Relaxed crystal structures

CrWN2 (P-6m2), no spin, relaxed in r2SCAN:
{"group": "P-6m2", "cell": {"a": 2.806, "c": 5.407}, "sites": [["Cr", "1a", 0, 0, 0], ["W", "1b", 0, 0, 0.5], ["N", "2h", "1/3", "2/3", 0.2437]]}

BeVN2 (P63mc), relaxed in r2SCAN:
{"group": "P6_3mc", "cell": {"a": 2.778, "c": 9.724}, "sites": [["V", "2a", 0, 0, 0.25], ["N", "2b", "1/3", "2/3", 0.1358], ["N", "2b", "1/3", "2/3", 0.3884], ["Be", "2b", "1/3", "2/3", 0.9663]]}

BeReN2 (P63mc), relaxed in r2SCAN:
{"group": "P6_3mc", "cell": {"a": 2.789, "c": 10.355}, "sites": [["Re", "2a", 0, 0, 0.25], ["N", "2b", "1/3", "2/3", 0.1295], ["N", "2b", "1/3", "2/3", 0.4018], ["Be", "2b", "1/3", "2/3", 0.9687]]}
